Relaxed structures from a DFT study of the gas-phase abstraction Pt(MeCp)(CH3)3 + NH2 → Pt(cyclo[C(CH2)CHCHCHCH])(CH3)3 + NH3

They can include metastable forms and fragments. Learned potentials proposed many of the starting structures.

The reactants' complex (9 C, 18 H, 1 N and 1 Pt atoms, doublet), relaxed in ωB97X-D3(BJ):
29
pbc="F F F"
Pt 0.181 0.231 -0.621
C 1.474 -1.248 -1.233
H 0.946 -2.159 -1.554
H 2.087 -0.892 -2.076
H 2.157 -1.509 -0.408
C -0.201 0.461 -2.625
H 0.634 1.006 -3.092
H -0.316 -0.505 -3.134
H -1.128 1.041 -2.757
C -1.359 -1.12 -0.692
H -1.474 -1.597 0.295
H -1.201 -1.904 -1.447
H -2.294 -0.59 -0.934
C -1.448 0.524 2.332
H -1.606 1.167 3.212
H -1.147 -0.473 2.684
H -2.407 0.436 1.8
C -0.392 1.113 1.445
C 0.993 0.786 1.462
H 1.459 0.063 2.131
C 1.662 1.609 0.485
H 2.73 1.61 0.271
C 0.687 2.433 -0.129
H 0.872 3.16 -0.92
C -0.592 2.115 0.436
H -1.541 2.594 0.196
N 0.409 -2.596 2.005
H 0.204 -3.578 1.781
H 0.613 -2.181 1.086
